Relaxed structures: amorphous SiO2/HfO2 with an oxide layer of 50% Ba and 50% Ge

Each slab has the added oxide between SiO2 below and HfO2 above. Learned potentials melted, quenched and relaxed it. DFT then relaxed only its middle, for up to 12 steps.

A slab (Ba4Ge4Hf24O108Si24), relaxed in r2SCAN:
164
Lattice="10.5 0 0 0 10.5 0 0 0 29" pbc="T T F"
O 7.79 6.24 5.062
O 4.939 6.402 5.114
O 10.41 6.859 5.052
O 6.233 4.165 5.287
O 9.533 4.225 5.392
O 2.525 7.428 5.437
O 0.733 9.463 5.423
O 2.498 0.951 5.602
Si 6.339 5.727 5.617
Si 9.263 5.832 5.644
O 10.414 1.648 5.708
O 7.831 2.153 5.684
O 5.089 1.95 5.846
Si 0.988 7.881 5.772
Si 1.001 0.464 6.05
Si 9.294 2.764 6.118
Si 6.422 2.822 6.154
Si 3.802 6.824 6.229
Si 3.625 1.691 6.513
O 2.949 3.075 7
O 6.349 5.993 7.224
O 4.55 7.909 7.194
O 3.467 5.588 7.262
O 9.305 6.053 7.269
O 0.857 7.606 7.375
O 1.061 4.887 7.611
O 0.977 0.293 7.656
O 3.947 0.714 7.747
O 9.174 3.035 7.741
O 6.599 3.22 7.741
O 7.126 8.416 7.698
Si 2.572 4.368 7.874
Si 5.906 7.375 7.929
Si 0.24 6.236 8.004
O 9.079 9.995 8.387
O 6.504 0.295 8.492
Si 7.905 3.385 8.719
Si 7.565 9.588 8.717
Si 0.053 10.44 8.916
Si 4.963 0.6 8.978
O 2.841 4.008 9.419
O 7.98 4.827 9.521
O 5.596 7.205 9.493
O 0.242 6.349 9.621
O 4.901 1.971 9.804
O 4.42 9.852 9.846
O 10.421 1.217 9.862
O 0.69 9.298 9.86
O 8.153 2.344 9.954
O 10.327 3.874 10.285
O 7.421 8.973 10.27
Si 9.682 2.429 10.589
O 5.896 4.219 10.683
Si 6.359 7.785 10.789
Si 0.283 5.315 10.882
Si 2.579 3.721 10.999
Si 7.288 4.946 11.024
Si 5.267 2.811 11.139
O 1.79 2.33 11.309
O 7.13 6.525 11.427
O 2.666 8.532 11.418
Si 1.139 9.095 11.401
Si 4.036 9.427 11.359
O 1.769 5.043 11.495
O 3.918 3.391 11.838
O 5.313 8.498 11.813
O 6.149 1.801 12.033
O 9.815 5.821 12.057
O 3.747 0.258 12.226
O 9.597 2.199 12.18
O 0.036 8.238 12.185
O 7.883 4.129 12.274
O 1.027 10.454 12.286
Ge 2.257 1.216 12.599
Ba 8.505 10.242 12.719
Si 8.842 3.241 13.287
Ge 9.817 7.045 13.31
Ge 6.221 1.839 13.825
O 8.371 7.874 13.894
O 7.977 2.041 14.036
O 6.124 0.048 14.07
O 2.246 1.514 14.248
O 9.76 4.077 14.215
O 5.376 3.125 14.422
O 0.111 7.13 14.854
Ba 1.992 9.444 15.203
O 4.682 8.102 15.268
Ge 5.594 9.571 15.47
Hf 8.91 8.006 16.01
Ba 3.625 2.913 16.124
O 3.108 5.536 16.109
O 7.194 9.296 16.229
O 10.179 9.556 16.208
O 4.508 0.1 16.368
Ba 0.349 4.892 16.398
Hf 4.131 6.871 16.882
O 8.566 6.292 16.976
O 1.892 0.001 17.574
O 2.655 8.115 17.61
O 1.74 3.359 17.679
O 5.838 6.172 17.696
O 5.82 3.469 17.784
O 8.939 3.623 17.837
Hf 7.333 4.791 18.059
O 8.938 8.622 18.088
O 5.384 8.665 18.13
Hf 0.035 10.206 18.233
Hf 7.17 9.881 18.318
Hf 3.777 10.162 18.303
O 8.662 0.742 18.47
O 5.835 0.665 18.923
O 3.549 1.526 18.952
O 0.433 6.466 19.13
O 3.84 6.494 19.312
O 0.42 1.334 19.366
Hf 1.959 2.769 19.435
Hf 9.211 2.539 19.456
Hf 5.329 2.569 19.461
Hf 5.711 7.247 19.537
Hf 2.148 7.507 19.502
O 7.522 6.176 19.621
Hf 9.234 7.328 19.572
O 7.282 3.49 19.923
O 0.315 8.945 19.872
O 3.763 3.743 20.046
O 7.246 8.793 20.005
O 3.518 9.098 20.01
O 0.207 3.768 20.064
O 2.017 2.49 21.634
O 5.515 2.489 21.634
O 9.016 2.489 21.635
O 2.014 7.739 21.636
O 5.516 7.739 21.637
O 9.016 7.74 21.637
O 2.019 5.015 21.827
O 5.515 5.014 21.831
O 9.017 5.013 21.834
O 2.017 10.265 21.83
O 5.518 10.264 21.83
O 9.015 10.263 21.835
Hf 0.268 3.901 22.118
Hf 3.767 3.9 22.119
Hf 7.265 3.901 22.119
Hf 0.267 9.15 22.122
Hf 3.766 9.152 22.119
Hf 7.266 9.15 22.124
Hf 2.018 1.237 23.217
Hf 5.517 1.235 23.218
Hf 9.016 1.236 23.219
Hf 2.018 6.485 23.218
Hf 5.516 6.485 23.22
Hf 9.017 6.485 23.22
O 0.267 0.088 23.645
O 3.768 0.088 23.644
O 7.266 0.088 23.649
O 0.267 2.527 23.588
O 3.766 2.529 23.59
O 7.262 2.527 23.59
O 0.27 5.335 23.643
O 3.767 5.338 23.646
O 7.265 5.339 23.644
O 0.267 7.775 23.592
O 3.763 7.779 23.589
O 7.266 7.778 23.595

A slab (Ba4Ge4Hf24O108Si24), relaxed in r2SCAN:
164
Lattice="10.5 0 0 0 10.5 0 0 0 29" pbc="T T F"
O 7.074 5.351 5.038
O 8.519 3.264 5.109
O 4.987 6.878 5.198
O 9.658 9.838 5.23
O 0.181 1.954 5.378
O 0.359 4.674 5.39
O 10.15 7.222 5.401
O 5.812 2.971 5.476
O 3.707 4.437 5.513
O 2.232 6.563 5.468
O 7.643 7.976 5.479
Si 7.146 3.866 5.707
Si 6.57 6.749 5.688
Si 9.993 3.36 5.801
Si 3.713 6.039 5.861
Si 9.18 8.419 5.905
Si 0.029 0.477 6.029
Si 0.732 6.16 5.97
O 3.584 1.677 6.121
Si 4.358 3.107 6.21
O 1.559 10.446 6.237
Si 2.772 0.63 7.08
O 7.267 3.893 7.331
O 6.54 6.491 7.277
O 9.819 3.483 7.412
O 9.779 0.637 7.474
O 3.912 6.239 7.465
O 9.44 8.628 7.524
O 0.684 6.24 7.599
O 3.672 9.899 7.681
O 4.418 3.445 7.78
O 2.139 1.494 8.308
Si 8.556 4.02 8.286
Si 5.299 6.483 8.289
Si 9.726 9.904 8.55
O 8.817 5.601 8.609
Si 10.3 6.179 8.944
O 5.253 7.976 8.933
Si 4.248 9.258 9.058
Si 4.488 3.907 9.346
O 5.519 5.24 9.34
O 0.642 10.11 9.383
O 8.513 10.036 9.62
Si 1.444 1.02 9.682
O 8.469 3.167 9.666
O 10.122 7.595 9.74
O 5.005 10.476 9.794
O 0.468 5.156 9.999
O 3.027 8.728 9.965
O 0.353 2.089 10.146
O 4.94 2.574 10.174
O 3.228 4.522 10.155
O 2.713 1.031 10.692
Si 4.348 1.151 10.714
Si 9.47 2.558 10.818
Si 8.515 10.195 11.257
Si 10.307 7.781 11.359
Si 2.834 8.199 11.485
O 8.774 1.285 11.552
Si 0.237 5.04 11.621
O 3.649 6.796 11.612
Si 3.267 5.147 11.712
O 1.329 7.802 11.753
O 9.672 9.179 11.808
O 9.832 3.719 11.887
Ba 6.516 6.454 11.893
O 9.802 6.358 11.999
O 7.219 9.667 12.025
O 4.82 0.853 12.226
O 1.72 5.016 12.253
O 3.082 9.394 12.529
O 4.447 4.566 12.573
Si 4.28 10.184 13.292
O 7.38 5.062 13.509
O 5.252 8.872 13.53
Ge 6.997 9.227 13.81
Ba 6.165 2.86 13.983
O 7.637 7.645 13.992
O 0.896 2.938 14.498
O 4.106 0.523 14.623
O 6.952 0.143 14.757
O 10.076 5.425 15.171
Hf 8.049 5.81 15.214
Ge 10.064 3.693 15.363
O 1.178 0.347 15.604
O 8.338 3.52 15.585
Ge 1.526 1.95 15.907
Ba 4.447 6.756 15.972
O 6.465 5.07 16.217
Hf 5.253 0.044 16.27
O 5.966 2.005 16.426
O 3.679 9.082 16.546
O 8.548 7.379 16.588
O 6.218 8.782 16.622
O 2.854 2.757 16.742
Ba 0.311 8.774 16.782
O 0.124 2.814 16.874
Hf 6.769 3.434 17.514
Ge 7.57 8.369 17.641
O 4.5 5.297 18.048
O 4.737 0.229 18.217
O 8.456 9.794 18.182
O 8.435 4.834 18.254
O 1.625 10.284 18.331
O 8.166 2.29 18.512
Hf 3.246 3.755 18.468
O 1.341 4.62 18.469
O 2.118 7.445 18.452
Hf 3.308 9.127 18.505
Hf 9.961 3.592 18.662
O 5.298 2.945 18.914
O 7.074 7.348 18.99
O 10.08 7.228 19.437
O 4.571 7.975 19.505
Hf 8.552 0.647 19.699
O 2.922 2.252 19.748
O 10.322 2.048 19.78
Hf 8.455 6.14 19.835
Hf 1.273 6.223 19.755
Hf 5.014 6.16 19.827
Hf 4.853 1.221 19.909
Hf 1.401 0.812 19.95
O 6.667 0.259 20.311
O 3.215 5.161 20.303
O 10.113 4.833 20.362
O 6.687 5.136 20.404
O 10.199 10.158 20.423
O 3.259 10.278 20.386
O 1.433 0.982 22.011
O 4.939 0.978 22.011
O 8.436 0.981 22.014
O 1.433 6.232 22.013
O 4.938 6.229 22.008
O 8.439 6.23 22.008
O 1.437 3.703 22.207
O 4.937 3.701 22.201
O 8.437 3.701 22.21
O 1.436 8.954 22.21
O 4.938 8.95 22.204
O 8.436 8.953 22.205
Hf 3.187 4.817 22.492
Hf 6.687 4.816 22.491
Hf 10.187 4.818 22.496
Hf 3.187 10.066 22.493
Hf 6.687 10.068 22.495
Hf 10.185 10.068 22.497
Hf 1.437 2.23 23.597
Hf 4.936 2.231 23.594
Hf 8.436 2.23 23.6
Hf 1.435 7.481 23.598
Hf 4.937 7.479 23.594
Hf 8.436 7.479 23.594
O 3.186 0.934 23.965
O 6.687 0.935 23.97
O 10.186 0.936 23.971
O 3.187 3.376 24.019
O 6.683 3.378 24.021
O 10.187 3.378 24.024
O 3.188 6.183 23.966
O 6.688 6.185 23.964
O 10.184 6.185 23.971
O 3.187 8.625 24.02
O 6.685 8.627 24.021
O 10.184 8.628 24.022

A slab (Ba4Ge4Hf24O108Si24), relaxed in r2SCAN:
164
Lattice="10.5 0 0 0 10.5 0 0 0 29" pbc="T T F"
O 1.726 0.815 5.064
O 8.563 4.352 5.118
O 8.873 7.211 5.197
O 9.904 9.843 5.185
O 4.494 1.259 5.263
O 7.326 1.817 5.388
O 9.898 2.016 5.422
O 2.766 3.223 5.445
Si 0.227 0.651 5.726
O 5.592 3.574 5.669
O 6.58 5.995 5.726
Si 2.967 1.622 5.756
Si 8.563 2.838 5.803
Si 8.208 5.837 5.774
Si 5.797 2.002 5.931
O 1.761 5.754 5.95
Si 9.53 8.482 6.013
Si 2.728 4.519 6.399
Si 5.654 4.928 6.535
O 0.451 7.987 6.567
O 4.114 5.325 6.66
Si 1.43 6.865 7.101
O 8.553 8.902 7.226
O 0.432 0.506 7.342
O 8.64 5.703 7.344
O 2.876 1.287 7.35
O 8.455 3.114 7.417
O 5.712 1.647 7.502
O 2.737 7.598 7.731
O 2.188 3.916 7.814
O 6.353 4.644 7.981
Si 7.969 4.474 8.191
Si 1.719 0.686 8.325
O 0.811 6.047 8.353
O 6.681 10.021 8.644
Si 8.082 9.222 8.723
O 2.404 9.859 8.787
Si 6.01 0.981 8.952
Si 1.573 4.794 9.039
Si 2.398 8.35 9.266
O 7.788 7.807 9.508
O 9.304 9.876 9.57
O 4.573 0.918 9.711
O 1.327 1.467 9.668
O 8.321 4.481 9.721
Ba 5.264 6.709 9.698
O 2.877 5.293 9.889
O 0.861 8.167 9.861
O 6.983 1.779 9.973
O 0.555 4.003 9.988
O 3.494 8.125 10.366
Si 10.285 9.096 10.633
O 3.613 3.114 10.903
Si 4.147 1.619 11.116
Si 1.339 1.067 11.244
Si 7.823 7.753 11.2
Si 8.144 4.656 11.328
Si 3.201 4.609 11.382
O 7.623 6.164 11.516
O 0.536 10.203 11.545
Si 6.99 1.928 11.649
Si 0.493 3.872 11.634
O 9.34 8.203 11.613
O 2.884 0.787 11.739
O 6.587 8.58 11.679
O 7.075 3.578 11.848
O 4.489 5.448 11.873
O 0.67 2.307 12.011
O 5.43 1.519 12.085
O 9.564 4.47 12.079
O 1.751 4.765 12.094
O 8.062 1.14 12.455
Ba 4.625 9.16 13.117
O 3.604 3.981 13.703
Ge 4.599 5.499 13.721
O 5.993 6.592 13.802
O 3.276 6.762 13.864
O 0.79 3.838 14.533
Ba 8.527 0.229 14.786
Ge 2.406 3.775 15.041
O 5.752 10.397 15.039
O 5.072 4.923 15.521
Ge 3.073 7.117 15.571
Hf 6.455 6.99 15.748
O 6.507 2.18 15.802
Ba 10.118 5.653 15.772
O 7.845 8.353 15.857
O 7.548 5.185 15.998
O 4.634 7.749 16.003
O 2.922 2.552 16.116
O 2.449 5.48 16.092
O 2.072 8.418 16.067
Ge 6.319 3.879 16.175
Si 5.752 0.749 16.37
O 4.526 1.016 17.398
O 9.496 10.175 17.479
O 6.684 10.489 17.549
O 9.169 4.088 17.785
O 1.196 3.57 17.905
O 6.35 3.876 17.91
O 1.042 6.988 17.943
O 6.426 7.011 17.861
O 1.727 0.134 18.014
O 8.941 7.01 17.957
Hf 8.084 8.927 17.977
Hf 2.641 2.012 18.124
Hf 2.263 5.289 18.246
Hf 2.372 8.689 18.152
Hf 7.832 5.366 18.446
O 3.681 3.937 18.543
O 3.57 6.811 18.566
O 4.135 9.152 19.072
Hf 10.459 0.179 19.299
Hf 5.405 0.256 19.319
O 9.317 1.759 19.43
Hf 10.257 3.478 19.415
Hf 5.261 7.363 19.45
Hf 10.288 7.106 19.544
Hf 5.276 3.401 19.577
O 4.013 1.726 19.678
O 9.277 8.92 19.663
O 6.586 8.948 19.794
O 1.311 1.92 19.86
O 6.542 1.867 19.924
O 6.246 5.403 19.933
O 1.306 8.757 19.865
O 1.245 5.37 19.956
O 9.121 5.37 19.976
O 0.107 0.129 21.572
O 5.356 0.13 21.578
O 0.11 3.629 21.571
O 5.36 3.629 21.577
O 0.108 7.131 21.572
O 5.357 7.132 21.577
O 2.635 0.13 21.771
O 7.885 0.131 21.775
O 2.639 3.63 21.77
O 7.887 3.631 21.774
O 2.636 7.13 21.771
O 7.885 7.133 21.775
Hf 1.524 1.881 22.055
Hf 6.774 1.881 22.063
Hf 1.526 5.378 22.056
Hf 6.775 5.381 22.061
Hf 1.523 8.88 22.056
Hf 6.772 8.882 22.064
Hf 4.107 0.13 23.162
Hf 9.361 0.13 23.159
Hf 4.11 3.629 23.161
Hf 9.363 3.63 23.159
Hf 4.108 7.129 23.161
Hf 9.361 7.131 23.159
O 0.156 1.881 23.526
O 5.405 1.88 23.534
O 0.157 5.378 23.526
O 5.405 5.38 23.531
O 0.156 8.881 23.529
O 5.404 8.88 23.536
O 2.963 1.881 23.584
O 8.216 1.881 23.587
O 2.964 5.38 23.585
O 8.217 5.383 23.586
O 2.963 8.88 23.583
O 8.216 8.882 23.588

A slab (Ba4Ge4Hf24O108Si24), relaxed in r2SCAN:
164
Lattice="10.5 0 0 0 10.5 0 0 0 29" pbc="T T F"
O 9.453 1.031 5.114
O 2.692 1.472 5.127
O 0.976 9.902 5.106
O 3.265 4.152 5.349
O 9.105 8.671 5.313
O 3.424 9.337 5.299
O 4.354 6.725 5.372
O 8.498 3.562 5.496
Si 9.963 10.041 5.626
O 0.69 3.065 5.745
Si 2.359 10.477 5.721
O 5.934 4.643 5.784
O 8.193 6.123 5.84
Si 9.647 2.476 5.909
Si 2.338 2.895 5.877
Si 4.397 5.188 5.987
Si 4.208 8.184 6.119
Si 7.524 4.675 6.224
Si 8.807 7.499 6.446
O 5.645 8.907 6.398
O 9.979 10.101 7.248
O 10.143 7.243 7.309
O 2.252 0.192 7.354
O 2.799 2.696 7.433
O 9.347 2.107 7.472
O 3.351 7.867 7.473
O 7.481 0.161 7.6
O 3.961 5.355 7.556
O 7.769 8.031 7.553
Si 6.704 9.219 7.583
O 7.533 4.379 7.811
Si 9.003 0.622 8.029
Si 2.952 1.328 8.298
Si 3.072 6.487 8.308
O 1.5 6.109 8.441
O 4.458 0.77 8.562
Si 0.034 6.678 8.75
O 5.966 9.225 9.02
O 9.464 5.549 9.201
Si 7.991 4.869 9.269
O 9.337 0.509 9.631
O 2.17 1.651 9.639
Si 4.82 10.134 9.713
O 6.829 5.853 9.809
O 3.615 6.564 9.796
O 10.459 7.804 9.927
O 3.549 9.208 10.047
O 8.207 3.615 10.286
O 0.315 3.213 10.843
O 7.947 7.946 10.807
Si 3.686 7.777 10.876
Si 1.542 2.149 11.002
Si 6.704 6.941 11.014
O 5.261 0.297 11.139
Si 9.781 0.464 11.193
O 5.322 7.717 11.199
Si 9.491 7.988 11.214
Si 9.282 3.229 11.42
O 0.832 0.808 11.591
O 9.677 9.487 11.845
O 8.968 1.69 11.943
O 2.693 2.725 11.945
O 2.57 7.688 11.958
O 5.207 4.268 12.22
O 7.017 6.115 12.401
O 9.864 6.911 12.367
O 9.198 4.25 12.679
Si 5.098 0.147 12.763
Ge 4.084 3.139 12.873
Si 5.766 5.467 13.187
O 5.076 1.76 13.299
Si 9.905 5.585 13.31
O 6.462 9.892 13.309
O 0.979 5.216 13.463
O 4.622 6.562 13.45
O 3.807 10.05 13.476
Ba 1.597 8.716 13.861
O 3.384 3.763 14.384
O 9.226 5.894 14.743
Ge 1.968 4.816 14.849
O 6.022 5.03 14.753
O 8.422 8.604 14.964
Ge 6.817 9.36 14.953
O 2.644 6.373 15.352
Hf 4.669 6.486 15.42
Ba 9.476 1.543 15.526
Ba 3.72 1.158 15.613
O 5.855 8.052 15.659
O 6.674 0.312 15.878
Ge 9.055 7.217 15.925
O 1.142 0.392 15.966
O 1.152 3.824 15.969
O 0.118 7.85 16.356
Ba 6.611 3.956 17.14
O 8.04 6.511 17.212
O 5.145 6.093 17.392
O 5.177 1.914 17.57
O 7.971 1.876 17.671
O 0.036 2.243 17.802
O 2.583 2.188 17.829
O 0 5.559 17.811
O 2.301 9.117 17.815
O 7.759 9.204 17.823
O 5.152 9.281 17.802
Hf 1.335 0.539 17.942
O 2.529 5.625 17.877
Hf 1.281 7.26 17.998
Hf 6.471 0.445 18.079
Hf 1.239 3.914 18.137
Hf 6.362 7.648 18.064
O 10.223 0.145 19.072
Hf 4.008 2.233 19.304
Hf 9.104 2.218 19.284
O 5.017 3.999 19.262
Hf 9.149 5.639 19.316
Hf 3.942 5.663 19.323
O 10.256 7.585 19.289
Hf 3.78 9.22 19.335
Hf 8.98 9.15 19.398
O 7.865 4.019 19.546
O 5.044 0.456 19.638
O 5.011 7.447 19.569
O 2.489 0.414 19.748
O 10.329 3.925 19.657
O 7.694 7.336 19.734
O 7.758 0.456 19.811
O 2.527 3.917 19.795
O 2.466 7.424 19.769
O 3.644 2.184 21.431
O 8.895 2.184 21.432
O 3.643 5.678 21.429
O 8.893 5.68 21.433
O 3.642 9.183 21.426
O 8.891 9.181 21.431
O 1.116 2.187 21.627
O 6.366 2.179 21.62
O 1.114 5.682 21.625
O 6.365 5.676 21.625
O 1.114 9.183 21.627
O 6.364 9.178 21.623
Hf 2.23 0.434 21.913
Hf 7.481 0.429 21.913
Hf 2.233 3.935 21.915
Hf 7.483 3.928 21.913
Hf 2.228 7.432 21.91
Hf 7.479 7.428 21.914
Hf 4.898 2.178 23.014
Hf 10.146 2.183 23.018
Hf 4.895 5.676 23.014
Hf 10.146 5.681 23.017
Hf 4.892 9.177 23.011
Hf 10.143 9.181 23.017
O 0.791 0.433 23.438
O 3.6 0.429 23.386
O 6.042 0.428 23.436
O 8.849 0.432 23.389
O 0.794 3.934 23.443
O 3.602 3.932 23.39
O 6.045 3.925 23.439
O 8.852 3.932 23.39
O 0.79 7.431 23.439
O 3.598 7.433 23.382
O 6.039 7.426 23.438
O 8.848 7.435 23.389

A slab (Ba4Ge4Hf24O108Si24), relaxed in r2SCAN:
164
Lattice="10.5 0 0 0 10.5 0 0 0 30" pbc="T T F"
O 9.097 1.572 5.497
O 8.231 4.339 5.586
O 7.171 6.848 5.588
O 8.261 9.441 5.643
O 0.413 10.182 5.887
Si 9.341 0.075 6.148
O 3.192 10.084 6.238
Si 8.939 3.014 6.289
O 5.529 4.785 6.258
Si 7.1 5.345 6.268
Si 7.196 8.347 6.275
O 5.653 8.899 6.293
O 5.599 0.946 6.472
O 2.897 3.779 6.711
O 10.487 3.394 6.8
Si 4.717 10.113 6.858
Si 1.708 10.411 6.87
O 1.726 1.472 7.309
O 7.702 2.66 7.313
Si 4.393 4.19 7.316
Si 1.526 3.075 7.374
Si 6.295 1.896 7.61
O 9.164 0.213 7.766
O 7.541 5.536 7.827
O 7.702 8.119 7.805
O 5.116 2.912 8.012
O 1.435 9.415 8.127
O 4.138 5.215 8.549
O 4.487 10.1 8.467
O 6.744 0.899 8.801
Si 7.386 6.855 8.771
O 1.603 3.578 8.907
Si 8.28 0.438 9.087
O 5.848 6.997 9.27
O 3.529 7.744 9.334
Si 4.389 6.398 9.595
O 8.986 1.756 9.776
O 8.574 6.87 9.817
Si 4.066 9.229 9.759
Si 1.314 9.511 9.776
O 8.198 9.789 10.23
Si 1.367 4.211 10.346
O 1.327 5.807 10.306
O 2.762 9.931 10.358
O 0.437 0.198 10.472
O 0.7 8.207 10.49
O 10.38 3.748 10.875
O 5.172 9.177 10.934
Si 9.311 2.552 11.117
O 4.195 5.882 11.095
O 2.551 3.801 11.395
Si 8.394 6.602 11.388
Si 0.852 6.897 11.447
O 7.298 5.425 11.458
O 5.257 3.625 11.749
O 7.882 2.943 11.762
Si 8.107 9.469 11.824
Si 3.9 4.572 12.036
O 9.86 6.332 11.954
Si 0.243 0.273 12.096
Si 6.762 4.036 12.147
O 7.74 7.915 12.063
O 10.066 1.749 12.336
O 9.53 9.769 12.54
Ge 5.269 9.672 12.607
O 6.94 10.322 12.613
O 1.686 6.939 12.78
O 1.533 0.063 12.976
O 4.176 0.416 13.038
O 3.656 4.866 13.572
O 5.303 8.213 13.648
O 6.792 4.287 13.747
Ba 1.046 4.207 13.829
Si 2.766 0.645 13.959
O 2.577 2.195 14.262
O 9.334 6.012 14.849
Ge 7.953 4.963 14.877
Ge 6.328 7.787 15.044
O 7.9 8.53 15.025
Ba 8.064 0.661 15.131
Ba 2.757 7.747 15.122
O 8.729 3.395 15.204
O 2.848 10.179 15.195
O 6.74 6.097 15.585
Ba 4.401 3.449 15.734
O 6.012 1.641 16.262
O 5.261 8.19 16.337
Hf 9.205 7.499 16.35
O 10.481 1.562 16.517
O 0.493 4.252 16.593
O 0.385 8.413 16.556
Ge 9.663 3.082 16.737
O 7.998 0.395 17.753
O 8.256 3.245 17.809
O 9.684 6.214 17.839
O 8.049 8.321 17.808
O 2.734 2.885 17.936
O 2.467 10.091 18.149
Hf 1.331 1.372 18.169
Hf 6.335 1.418 18.15
O 4.685 6.132 18.186
O 1.886 6.688 18.227
Hf 5.958 8.028 18.256
O 5.529 3.54 18.356
O 6.963 6.154 18.42
O 5.484 10.055 18.399
Hf 0.745 4.98 18.528
Hf 0.981 8.646 18.556
O 0.124 2.89 18.902
O 10.48 10.474 18.917
Si 5.87 5.024 19.017
Hf 8.585 9.933 19.412
Hf 8.599 6.648 19.599
Hf 3.706 3.096 19.704
Hf 3.377 6.562 19.695
O 9.893 8.202 19.719
Hf 3.811 10.147 19.695
O 4.828 1.446 19.774
Hf 8.808 3.209 19.776
O 4.604 8.209 19.767
O 2.168 4.778 20.047
O 9.847 5.017 19.995
O 2.268 1.39 20.088
O 7.726 1.391 20.059
O 7.263 4.625 20.12
O 7.304 8.332 20.136
O 4.729 4.925 20.247
O 2.179 8.366 20.173
O 3.322 3.087 21.791
O 8.572 3.081 21.796
O 3.322 6.585 21.795
O 8.571 6.585 21.795
O 3.32 10.083 21.79
O 8.572 10.091 21.796
O 0.795 3.086 21.987
O 6.045 3.084 21.989
O 0.793 6.585 21.989
O 6.045 6.584 21.99
O 0.793 10.085 21.985
O 6.044 10.086 21.985
Hf 1.909 1.335 22.271
Hf 7.162 1.335 22.282
Hf 1.91 4.836 22.277
Hf 7.159 4.834 22.279
Hf 1.909 8.335 22.275
Hf 7.159 8.336 22.277
Hf 4.572 3.083 23.378
Hf 9.825 3.084 23.38
Hf 4.574 6.583 23.379
Hf 9.824 6.584 23.379
Hf 4.573 10.083 23.375
Hf 9.825 10.085 23.38
O 3.279 1.336 23.745
O 3.279 8.339 23.75
O 8.529 8.338 23.75
O 0.473 1.334 23.8
O 5.72 1.333 23.804
O 8.53 1.338 23.759
O 0.471 4.835 23.803
O 3.279 4.835 23.752
O 5.72 4.833 23.803
O 8.53 4.836 23.752
O 0.471 8.335 23.803
O 5.72 8.334 23.801

A slab (Ba4Ge4Hf24O108Si24), relaxed in r2SCAN:
164
Lattice="10.5 0 0 0 10.5 0 0 0 30" pbc="T T F"
O 8.393 4.509 5.404
O 8.244 7.063 5.394
O 7.973 9.884 5.479
O 0.347 5.81 5.615
O 7.394 2.097 5.747
O 5.726 4.216 5.879
O 3.001 4.612 5.908
Si 9.213 5.822 5.931
O 9.852 1.128 6.082
Si 7.237 3.66 6.183
Si 8.273 8.459 6.236
Si 8.248 0.815 6.255
O 0.649 3.451 6.326
Si 1.443 4.853 6.419
O 4.195 2.248 6.516
Si 4.308 3.884 6.603
O 9.821 8.393 6.672
Si 0.405 1.994 6.963
O 1.873 1.411 7.213
O 1.326 9.439 7.482
Si 3.43 1.327 7.603
O 9.158 5.789 7.558
O 7.431 8.527 7.651
O 3.8 10.243 7.708
O 7.784 0.582 7.809
O 7.485 3.846 7.796
O 1.698 5.361 7.949
Si 0.031 8.687 8.075
O 4.382 4.26 8.206
O 3.086 7.684 8.27
Si 2.68 9.255 8.33
O 10.147 2.132 8.358
Si 8.338 4.94 8.654
Si 7.905 9.722 8.69
Si 1.965 6.646 8.888
O 0.535 7.417 8.945
O 9.495 9.501 9.019
O 3.798 1.893 9.075
O 1.771 3.447 9.38
Si 3.422 3.445 9.391
Si 0.184 3.049 9.609
O 9.517 4.218 9.609
O 7.524 5.946 9.596
O 2.342 9.624 9.853
O 6.964 9.878 9.958
O 2.317 6.265 10.415
O 3.828 3.788 10.9
O 5.945 7.622 10.901
O 0.205 2.189 10.969
Si 6.866 6.277 11.034
Si 6.117 9.24 11.187
O 4.607 9.893 11.209
Si 2.997 9.755 11.314
O 6.001 4.966 11.398
O 2.243 0.501 11.979
Si 2.536 6.721 11.96
Si 4.609 4.548 12.092
O 2.747 8.334 12.113
Si 0.891 1.421 12.269
O 7.887 6.524 12.26
O 3.903 5.989 12.448
O 6.832 9.54 12.56
O 10.223 0.579 12.899
Ba 7.781 1.753 12.878
O 1.392 6.267 12.964
O 1.487 2.654 13.169
O 4.698 3.647 13.41
O 7.269 4.014 13.739
O 9.742 5.16 13.717
Ge 8.038 5.494 13.775
Ba 9.242 8.972 13.914
Ba 5.314 7.904 14.063
Si 0.575 5.817 14.315
O 7.977 0.435 14.883
Ge 1.733 2.957 14.857
O 7.581 6.762 14.915
Si 4.673 3.808 15.087
O 1.287 4.63 15.175
O 0.244 7.146 15.157
O 3.353 2.896 15.442
O 4.469 5.395 15.384
O 0.689 1.949 15.848
O 5.837 3.195 16.023
O 4.096 8.196 16.098
O 0.331 9.462 16.222
Si 7.42 0.032 16.326
O 5.785 0.14 16.356
O 2.801 0.189 16.503
O 7.827 8.947 16.573
Ge 1.14 0.455 16.713
Ge 0.676 7.805 16.915
O 8.08 4.875 16.977
O 1.912 6.583 17.01
Hf 7.731 6.914 17.014
Hf 3.894 6.377 17.09
O 8.091 1.192 17.37
Hf 4.335 9.718 17.36
Hf 7.184 3.265 17.505
O 9.732 6.984 17.63
O 5.856 6.681 17.716
O 3.474 4.78 18.218
Ba 0.703 4.407 18.321
O 0.644 0.921 18.353
O 3.815 7.928 18.736
O 0.978 8.37 18.672
O 5.93 9.444 18.708
O 3.654 0.341 19.09
O 8.721 3.23 19.066
O 6.192 4.079 19.083
O 7.77 7.321 19.14
Hf 9.093 1.129 19.359
Hf 5.817 7.572 19.671
Hf 9.723 7.627 19.666
O 7.239 1.179 19.845
O 2.362 2.99 19.794
Hf 1.924 1.078 20.004
Hf 4.084 4.086 19.952
Hf 5.502 0.378 20.114
O 9.418 9.66 20.155
O 9.421 5.608 20.332
Hf 2.468 8.033 20.264
Hf 7.791 4.552 20.355
O 4.529 6.041 20.508
O 4.826 2.287 20.563
O 0.018 1.814 20.665
O 1.007 6.76 20.684
O 1.724 9.698 20.825
O 5.234 9.055 21.045
O 6.794 6.545 21.537
O 9.073 7.71 21.799
O 8.434 3.585 21.949
O 3.361 4.087 22.128
O 5.992 0.706 22.237
O 5.889 4.153 22.247
Hf 9.786 9.617 22.203
O 3.378 0.708 22.288
O 8.699 0.81 22.266
O 3.428 7.557 22.253
O 0.607 4.18 22.471
Hf 10.437 6.176 22.454
Hf 4.869 2.434 22.624
Hf 10.036 2.378 22.731
Hf 4.974 5.967 22.654
O 0.679 0.521 22.796
O 0.7 8.125 23.001
Hf 4.775 9.647 22.967
Hf 7.55 7.389 23.326
O 5.574 7.916 23.456
Hf 7.461 4.081 23.649
O 8.853 5.813 23.662
Hf 7.329 0.767 23.802
Hf 2.155 4.183 23.774
O 8.289 9.288 23.765
Hf 2.254 0.903 23.935
Hf 2.395 7.53 23.911
O 6.222 2.52 24.132
O 3.502 2.504 24.164
O 3.58 5.795 24.173
O 6.423 5.755 24.151
O 1.125 5.939 24.215
O 8.697 2.437 24.284
O 1.024 2.513 24.336
O 2.956 9.485 24.359
O 5.712 10.324 24.542
